Relaxed structures: amorphous Sb29Ge6Se65

A learned potential made each cell by melting and quenching, and DFT then relaxed it at 0 K.

A cell of the glass, with its volume free (Ge6Sb28Se63), relaxed in r2SCAN+rVV10:
97
Lattice="14.3367 0 0 0 14.3367 0 0 0 14.3367" pbc="T T T"
Se 8.031 0.373 0.208
Se 13.194 7.298 0.283
Se 4.83 4.652 0.582
Sb 10.45 13.846 0.554
Se 13.83 13.895 0.597
Sb 0.115 5.103 0.719
Ge 14.083 11.53 0.804
Se 11.782 3.624 0.88
Se 5.369 12.181 1.014
Se 1.565 2.405 1.358
Ge 6.711 10.292 1.375
Sb 2.818 0.066 1.575
Sb 10.58 9.506 1.623
Se 1.878 10.933 1.706
Se 5.02 1.356 1.886
Se 5.332 8.428 2.028
Se 2.038 6.342 2.221
Sb 6.869 13.926 2.426
Se 12.462 11.093 2.516
Sb 3.275 4.015 2.629
Se 8.574 10.947 2.706
Se 11.563 4.245 3.132
Se 13.772 5.431 3.317
Se 7.805 2.308 3.397
Sb 8.439 7.186 3.599
Se 10.868 8.181 3.828
Sb 13.779 1.743 4.133
Se 5.699 5.521 4.109
Sb 1.22 10.302 4.122
Se 10.911 13.996 4.096
Se 0.76 3.977 4.688
Se 3.743 10.151 4.694
Se 1.578 0.242 4.83
Sb 9.853 1.91 4.994
Se 9.229 5.281 5.178
Se 0.407 12.536 5.249
Se 7.355 8.607 5.534
Sb 6.573 3.575 5.625
Se 5.074 13.455 5.595
Se 3.969 2.793 5.727
Sb 5.259 7.158 6.182
Ge 10.527 13.244 6.36
Se 9.817 11.005 6.527
Se 12.743 1.924 6.562
Sb 3.583 11.683 6.826
Sb 12.25 4.514 6.867
Se 8.852 0.454 6.957
Ge 4.437 0.894 7.025
Sb 12.275 10.519 7.321
Sb 8.843 6.451 7.559
Se 11.367 7.692 7.635
Se 0.852 8.02 7.799
Se 5.683 10.502 7.822
Se 12.419 13.16 7.783
Se 6.224 5.399 7.877
Se 1.266 5.709 7.853
Se 10.022 4.13 8.201
Se 2.728 0.13 8.458
Se 6.179 1.543 8.56
Se 13.77 4.787 9.016
Sb 7.212 12.813 9.046
Se 4.216 7.56 9.605
Se 11.668 1.79 9.76
Se 3.152 3.564 9.848
Ge 2.052 8.434 9.824
Sb 14.25 1.633 9.937
Se 12.391 10.361 9.9
Se 2.302 10.777 9.975
Sb 12.126 7.76 10.102
Se 8.243 10.74 10.295
Sb 4.372 1.3 10.419
Sb 4.84 10.153 10.381
Se 8.309 6.578 10.603
Se 8.513 0.056 10.907
Se 5.306 12.919 10.91
Se 14.33 13.469 10.916
Sb 11.178 13.849 11.021
Sb 9.083 4.031 11.338
Sb 4.868 4.774 11.341
Se 0.851 7.273 11.528
Se 9.871 7.983 11.621
Se 11.513 4.724 11.925
Se 5.785 2.559 12.326
Se 0.451 2.44 12.401
Sb 7.888 12.24 12.476
Ge 0.717 0.158 12.919
Se 11.187 1.153 13.028
Se 14.089 10.509 13.027
Se 3.829 9.66 13.068
Se 10.435 11.766 13.273
Se 2.944 13.86 13.288
Se 3.227 5.487 13.366
Se 8.25 4.54 13.73
Se 7.593 9.379 13.703
Sb 5.468 7.744 13.832
Sb 1.381 8.561 13.76
Sb 10.55 5.816 14.071

A cell of the glass, with its volume free (Ge6Sb30Se67), relaxed in r2SCAN+rVV10:
103
Lattice="14.6638 0 0 0 14.6638 0 0 0 14.6638" pbc="T T T"
Se 8.198 2.75 0.107
Sb 13.518 5.447 0.191
Se 0.88 12.46 0.245
Se 2.99 5.525 0.335
Se 13.597 8.056 0.321
Sb 3.297 11.573 0.483
Sb 9.339 5.829 0.805
Se 5.373 8.787 0.935
Sb 5.057 14.642 0.947
Se 4.519 2.465 1.132
Se 9.665 8.524 1.115
Sb 10.523 11.902 1.242
Se 11.424 14.351 1.491
Se 1.147 5.551 1.772
Se 3.333 9.453 1.997
Sb 7.028 2.887 2.485
Se 11.35 5.26 2.605
Se 3.506 13.347 2.639
Se 7.073 0.14 2.653
Sb 11.854 8.304 2.69
Se 12.413 10.94 2.652
Se 7.462 5.615 2.953
Sb 6.554 11.852 3.498
Se 9.31 2.394 3.726
Se 1.033 10.371 3.748
Sb 0.735 12.966 3.775
Se 14.289 1.45 3.92
Se 9.151 12.156 4.113
Se 6.728 9.369 4.35
Sb 9.5 4.864 4.45
Sb 14.256 4.052 4.459
Se 5.529 3.489 4.647
Se 13.956 7.262 4.809
Se 10.13 8.16 4.843
Se 4.237 1.574 4.88
Se 3.569 7.564 4.922
Ge 8.807 10.078 5.213
Sb 3.084 10.234 5.422
Se 13.207 12.694 5.533
Sb 6.48 0.435 5.556
Sb 12.56 0.734 5.7
Se 5.787 12.629 5.839
Se 2.223 13.416 5.891
Se 12.254 3.816 6.219
Se 1.469 3.998 6.226
Se 6.87 6.254 6.433
Sb 1.427 6.619 6.718
Sb 12.253 7.347 6.72
Ge 4.84 7.326 6.976
Se 8.538 2.835 7.283
Se 9.431 14.165 7.305
Se 1.402 9.748 7.361
Sb 0.224 13.012 7.542
Se 12.642 9.748 7.586
Se 8.588 10.18 7.6
Se 5.225 9.527 7.784
Se 13.929 0.774 7.905
Se 5.802 0.389 8.389
Sb 13.517 3.975 8.531
Se 3.441 6.205 8.511
Se 4.753 2.48 8.628
Ge 9.216 12.227 8.634
Sb 7.324 4.789 8.677
Se 14.138 6.491 8.705
Sb 8.347 1.074 9.126
Se 9.857 5.921 9.126
Se 3.764 12.197 9.328
Sb 3.156 9.659 9.371
Sb 11.065 9.229 9.624
Se 11.239 4.137 9.858
Se 11.231 11.888 9.945
Se 7.529 12.525 10.243
Se 6.27 6.954 10.307
Se 1.933 0.601 10.396
Ge 3.868 1.912 10.832
Se 0.382 11.81 10.891
Se 12.976 8.568 11.278
Se 8.099 3.673 11.43
Se 3.367 4.182 11.407
Sb 2.613 12.933 11.532
Se 5.956 9.514 11.64
Sb 8.297 6.381 11.769
Se 5.557 0.937 12.142
Se 9.073 9.154 12.097
Sb 9.398 12.005 12.224
Sb 14.017 1.998 12.271
Se 0.081 5.32 12.544
Se 9.55 14.621 12.584
Se 5.77 11.685 12.747
Se 13.344 14.168 12.668
Se 2.646 9.853 12.868
Se 11.041 5.863 13.204
Sb 0.126 10.578 13.22
Sb 6.145 3.399 13.269
Ge 1.967 4.115 13.345
Sb 4.635 7.886 13.269
Sb 11.35 8.499 13.383
Se 11.778 11.378 13.596
Se 11.906 2.671 13.693
Ge 11.493 0.341 13.871
Se 6.894 6.338 14.01
Se 1.257 2.02 14.121
Se 7.521 11.782 14.261

A cell of the glass, with its volume free (Ge6Sb28Se63), relaxed in r2SCAN+rVV10:
97
Lattice="14.3085 0 0 0 14.3085 0 0 0 14.3085" pbc="T T T"
Se 0.389 2.519 0.108
Se 4.393 9.05 0.181
Sb 2.288 10.837 0.278
Se 9.436 2.694 0.362
Se 12.213 8.238 0.471
Se 14.277 12.924 0.655
Sb 1.923 0.591 0.827
Sb 9.188 9.635 1.01
Se 11.636 4.729 1.324
Se 7.215 11.312 1.32
Se 10.952 11.424 1.264
Sb 8.703 13.42 1.532
Se 3.898 2.84 1.604
Se 2.761 4.944 1.641
Se 6.257 0.338 1.942
Sb 7.501 3.492 1.949
Se 0.831 9.424 1.876
Se 8.53 5.912 2.161
Se 13.531 5.707 2.368
Sb 6.112 6.826 2.532
Se 3.574 11.75 2.487
Ge 13.714 13.558 2.836
Se 11.905 0.798 2.912
Se 1.325 0.568 3.474
Sb 13.549 2.577 3.854
Se 12.833 7.365 3.905
Se 8.601 2.407 4.025
Sb 2.065 10.383 4.015
Se 9.177 9.21 4.161
Se 13.347 11.651 4.179
Se 5.596 5.1 4.408
Se 3.664 8.256 4.443
Sb 6.776 0.472 4.474
Se 9.552 13.174 4.518
Se 7.076 8.243 4.642
Se 6.082 11.609 4.584
Se 4.502 1.82 4.862
Se 11.295 4.152 4.859
Se 1.825 4.924 5.394
Sb 7.931 5.696 5.487
Sb 8.443 11.259 5.745
Ge 2.343 7.139 6.014
Sb 13.104 5.915 6.119
Se 13.342 1.472 6.249
Sb 12.216 12.675 6.291
Se 2.907 12.577 6.396
Se 0.378 8.413 6.652
Ge 5.131 11.928 6.723
Sb 10.446 2.699 6.856
Se 11.262 10.324 6.968
Sb 3.904 0.659 7.079
Se 7.816 3.328 7.136
Se 1.173 1.669 7.227
Se 10.952 6.607 7.529
Se 7.17 6.826 7.745
Se 4.703 3.536 7.752
Se 5.336 9.81 7.757
Se 6.144 13.775 7.84
Se 14.289 12.079 7.929
Sb 2.028 4.134 8.082
Se 3.331 6.85 8.216
Se 11.055 4.553 8.662
Se 10.443 11.471 8.862
Se 14.266 5.49 9.176
Sb 1.075 7.82 9.199
Sb 7.773 4.865 9.287
Se 12.196 0.496 9.527
Se 5.339 4.042 9.946
Sb 12.807 12.281 9.963
Ge 5.277 10.298 10.07
Sb 2.714 0.529 10.302
Se 1.982 3.001 10.625
Se 9.276 2.257 10.844
Se 5.861 8.078 10.833
Se 12.238 8.67 10.789
Se 6.939 11.809 10.773
Sb 9.71 8.251 10.878
Se 3.359 11.33 10.948
Sb 10.185 14.162 11.192
Se 2.556 6.48 11.867
Se 0.865 13.882 11.902
Se 4.657 0.734 12.015
Sb 13.547 1.637 12.136
Se 13.48 5.585 12.344
Se 9.579 6.165 12.52
Se 0.697 9.511 12.491
Se 9.467 10.2 12.612
Sb 5.213 12.533 12.578
Ge 4.539 7.517 12.733
Sb 7.647 2.139 12.882
Sb 12.234 10.212 12.987
Se 7.926 13.87 13.19
Se 11.7 0.143 13.269
Se 5.732 5.548 13.485
Sb 3.456 4.147 13.566
Ge 11.624 6.194 13.688
Sb 0.69 7.257 13.739

A cell of the glass, with its volume free (Ge6Sb30Se67), relaxed in r2SCAN+rVV10:
103
Lattice="14.5911 0 0 0 14.5911 0 0 0 14.5911" pbc="T T T"
Se 14.192 6.33 0.175
Se 9.849 12.772 0.428
Se 0.779 11.124 0.5
Se 10.976 4.29 0.652
Se 3.774 5.116 0.863
Sb 5.64 7.771 0.856
Se 6.646 10.177 0.856
Sb 11.72 6.992 1.089
Se 12.342 9.544 1.204
Sb 3.625 2.475 1.338
Sb 3.077 11.618 1.549
Sb 9.141 9.781 1.597
Se 14.445 2.645 1.814
Sb 11.392 1.046 1.934
Se 6.124 1.948 1.87
Se 3.319 8.602 2.041
Se 2.473 14.271 2.054
Se 13.172 13.668 2.259
Se 9.204 7.176 2.395
Se 9.389 13.992 2.388
Sb 14.229 8.8 2.867
Sb 1.061 4.437 3.285
Se 12.947 6.538 3.392
Se 6.16 7.305 3.705
Se 5.657 13.135 3.708
Sb 14.477 0.857 3.858
Se 3.137 2.896 3.884
Se 4.782 9.167 3.898
Se 9.008 10.443 4.047
Se 2.221 11.318 4.036
Sb 3.255 13.726 4.464
Se 8.394 1.631 4.626
Sb 7.726 4.147 4.577
Se 11.98 1.244 4.765
Sb 10.011 8.015 4.876
Se 13.194 10.125 4.923
Se 10.029 5.087 5.283
Se 1.186 7.329 5.28
Se 14.241 3.729 5.374
Sb 11.75 13.262 5.503
Ge 6.193 13.048 6.02
Se 14.363 13.4 6.12
Sb 3.133 8.99 6.153
Ge 14.123 8.589 6.453
Se 8.477 13.14 6.491
Se 7.886 7.946 6.552
Se 4.525 6.877 6.825
Se 5.308 11.019 6.942
Se 5.347 0.465 6.967
Se 6.718 3.874 6.987
Sb 7.915 1.124 7.141
Sb 1.623 3.989 7.16
Se 12.318 7.277 7.263
Sb 13.667 0.914 7.618
Se 1.831 1.455 7.609
Se 10.859 3.036 7.89
Se 10.194 10.545 7.935
Se 11.292 13.883 7.926
Sb 8.961 4.82 8.118
Se 0.662 9.283 8.442
Ge 8.847 8.693 8.561
Se 2.184 12.925 8.797
Se 14.381 4.509 9.009
Sb 14.142 11.777 9.135
Sb 4.263 7.025 9.368
Sb 4.129 11.241 9.401
Se 3.538 4.507 9.613
Sb 12.613 8.027 9.711
Se 11.613 10.504 9.808
Se 10.093 7.209 10.019
Se 7.106 9.629 9.967
Se 5.662 13.198 10.057
Se 13.512 14.464 10.056
Se 6.494 5.992 10.201
Sb 10.426 2.05 10.276
Se 8.198 3.325 10.325
Sb 2.885 0.281 10.485
Ge 1.429 4.911 10.655
Se 0.472 1.165 11.298
Se 11.949 3.952 11.399
Se 1.394 7.166 11.541
Se 8.897 13.153 11.47
Se 14.348 10.832 11.605
Sb 7.108 7.864 11.912
Sb 6.415 11.88 12.215
Se 13.841 6.942 12.482
Se 3.648 11.302 12.519
Se 1.68 3.601 12.62
Se 12.936 12.366 12.737
Se 2.61 13.432 12.691
Se 5.057 2.377 12.822
Se 4.751 8.347 12.818
Sb 4.056 4.802 12.894
Sb 9.634 4.989 13.013
Se 10.539 7.448 13.375
Ge 8.445 14.05 13.536
Sb 13.019 3.299 13.744
Se 12.119 0.832 13.81
Se 8.94 1.802 13.832
Se 6.165 13.721 14.051
Ge 6.827 2.775 14.361
Sb 0.015 13.592 14.361
Se 7.344 5.103 14.505

A cell of the glass, with its volume free (Ge6Sb28Se63), relaxed in r2SCAN+rVV10:
97
Lattice="14.3441 0 0 0 14.3441 0 0 0 14.3441" pbc="T T T"
Sb 4.594 2.754 0.024
Sb 6.153 8.478 0.101
Se 3.525 8.603 0.073
Se 12.875 10.749 0.291
Se 12.344 0.532 0.403
Se 0.114 3.832 0.406
Sb 1.036 11.486 0.444
Sb 2.714 6.255 0.916
Se 8.953 5.987 1.242
Se 8.284 1.857 1.773
Se 2.783 3.031 1.975
Se 0.717 13.471 2.083
Se 11.514 3.932 2.396
Se 3.063 13.239 2.431
Se 10.425 9.363 2.494
Sb 7.903 11.065 2.624
Se 6.52 8.537 2.779
Sb 12.094 1.503 2.921
Se 10.046 12.921 2.941
Se 13.87 6.424 2.967
Ge 8.76 7.579 2.957
Sb 3.461 10.626 2.975
Sb 8.906 4.103 3.147
Se 6.036 13.04 3.122
Se 6.06 4.864 3.214
Se 0.96 10.037 3.19
Se 3.453 6.783 3.398
Sb 4.804 2.623 3.589
Sb 8.261 0.357 3.895
Se 0.01 2.342 3.9
Sb 1.266 7.596 4.492
Se 11.734 9.663 4.472
Sb 13.262 4.638 4.748
Se 8.936 6.684 5.096
Se 7.975 10.409 5.266
Sb 10.902 12.006 5.331
Se 13.281 13.126 5.254
Se 9.986 1.987 5.507
Se 3.9 10.617 5.601
Se 6.46 1.603 5.933
Sb 6.473 5.139 5.875
Sb 5.229 12.79 5.862
Se 1.282 4.904 6.001
Se 3.195 0.042 6.117
Se 4.271 3.349 6.073
Se 7.899 12.456 6.367
Se 5.247 7.343 6.496
Sb 12.963 0.921 6.771
Se 12.879 7.283 7.074
Se 8.445 1.427 7.212
Sb 1.722 12.59 7.218
Sb 10.911 5.948 8.036
Se 1.959 8.132 8.238
Sb 0.535 5.938 8.333
Se 10.519 10.698 8.28
Se 11.104 0.062 8.426
Se 0.647 0.374 8.357
Se 5.463 12.24 8.434
Ge 3.948 6.851 8.453
Se 8.469 8.188 8.551
Se 12.036 3.577 8.691
Se 7.064 4.64 8.832
Se 3.241 4.656 8.81
Sb 12.332 12.289 9.203
Se 5.065 1.551 9.349
Se 3.294 12.217 9.379
Ge 7.163 6.755 9.892
Se 10.085 3.114 9.981
Se 5.047 7.686 10.409
Se 11.524 6.673 10.499
Sb 9.667 9.543 10.501
Sb 5.292 3.788 10.696
Sb 3.198 0.517 10.858
Se 13.485 9.561 10.909
Se 7.476 10.918 10.912
Sb 7.08 0.15 11.543
Se 13.534 1.806 11.487
Ge 10.061 5.077 11.475
Se 11.194 12.495 11.549
Se 1.48 6.376 11.791
Se 8.054 6.239 12.05
Se 7.318 2.621 12.297
Se 2.856 2.812 12.414
Ge 13.113 11.394 12.374
Se 0.717 12.742 12.379
Sb 11.147 1.665 12.469
Sb 13.644 4.982 12.545
Se 4.79 13.79 12.595
Sb 0.387 8.387 12.943
Ge 7.903 11.31 13.223
Se 10.829 4.125 13.516
Se 8.385 13.59 13.705
Sb 0.421 1.414 13.82
Se 12.723 7.055 13.864
Se 9.269 9.621 14.027
Se 4.917 5.336 14.179
Se 5.782 11.022 14.312

A cell of the glass, with its volume free (Ge6Sb30Se67), relaxed in r2SCAN+rVV10:
103
Lattice="14.7081 0 0 0 14.7081 0 0 0 14.7081" pbc="T T T"
Se 3.673 5.871 0.028
Sb 7.252 1.23 0.08
Se 11.495 4.8 0.092
Se 13.497 11.582 0.051
Se 9.588 6.187 0.183
Se 6.353 11.716 0.154
Se 2.739 11.687 0.567
Sb 3.993 8.378 0.785
Se 6.619 3.635 0.883
Se 6.652 7.663 1.02
Se 13.649 1.519 1.335
Se 9.391 10.316 1.354
Se 0.195 4.892 1.494
Se 12.34 8.01 1.587
Se 5.877 0.102 1.977
Sb 2.781 4.748 2.191
Sb 11.453 0.494 2.303
Sb 0.114 7.529 2.285
Sb 12.73 10.445 2.307
Se 10.063 2.689 2.376
Se 0.492 9.999 3.089
Sb 8.189 8.929 3.191
Se 2.752 6.995 3.458
Se 14.587 13.565 3.5
Se 7.602 0.114 3.63
Se 6.083 10.483 3.578
Sb 13.848 4.157 3.911
Se 5.32 3.193 4.287
Se 9.367 2.581 4.615
Se 2.845 0.196 4.738
Se 13.791 6.62 4.735
Sb 10.819 12.15 4.689
Se 13.762 0.674 4.786
Se 10.097 6.174 4.876
Se 6.359 7.033 5.178
Se 9.781 9.853 5.198
Se 1.223 3.787 5.422
Se 6.411 14.229 5.541
Ge 4.779 1.314 5.608
Se 10.851 4.085 5.73
Sb 1.216 8.458 5.765
Sb 5.338 9.439 5.794
Ge 1.147 1.428 5.891
Se 2.302 10.925 5.851
Se 12.852 10.965 5.852
Sb 0.245 12.537 5.914
Ge 8.252 6.257 6.4
Sb 5.071 4.538 6.582
Se 10.046 13.511 6.739
Se 7.601 4.126 7.159
Se 7.128 10.465 7.323
Se 3.014 7.423 7.419
Sb 11.866 8.113 7.528
Sb 12.422 14.124 7.709
Se 4.517 2.211 7.785
Se 14.419 9.037 7.822
Se 12.111 2.012 7.921
Se 1.03 0.98 8.134
Se 8.504 1.088 8.416
Se 8.861 7.487 8.41
Sb 2.591 13.088 8.618
Se 5.592 13.612 8.67
Se 1.818 5.942 8.84
Se 12.713 6.036 8.979
Se 0.141 12.044 9.097
Se 5.545 6.438 9.227
Ge 5.751 11.222 9.151
Se 11.546 9.958 9.366
Se 3.54 10.609 9.447
Se 9.479 5.64 9.775
Sb 10.539 1.569 9.962
Sb 14.571 7.403 10.133
Se 11.656 13.9 10.245
Sb 6.719 0.733 10.257
Sb 7.176 4.54 10.434
Sb 9.121 12.214 10.386
Se 3.724 3.453 10.995
Sb 3.75 6.091 10.998
Se 7.018 10.62 11.018
Se 2.568 14.169 11.016
Sb 0.477 2.789 11.424
Sb 10.322 8.819 11.368
Sb 0.331 12.946 11.482
Se 8.272 14.169 11.899
Se 1.134 10.52 12.001
Se 0.048 5.341 12.197
Se 12.738 2.292 12.257
Sb 12.05 5.344 12.295
Se 8.866 3.197 12.452
Se 6.588 6.11 12.452
Se 10.357 11.199 12.466
Se 12.462 7.955 12.576
Se 4.54 8.936 12.962
Sb 4.367 11.523 13.151
Se 5.136 0.632 13.327
Sb 3.88 2.887 13.568
Se 1.413 1.987 13.708
Sb 13.169 0.22 13.873
Ge 7.91 4.736 13.919
Sb 7.642 9.582 14.186
Ge 0.883 10.557 14.355
Se 1.106 8.18 14.569
Se 10.732 14.433 14.619
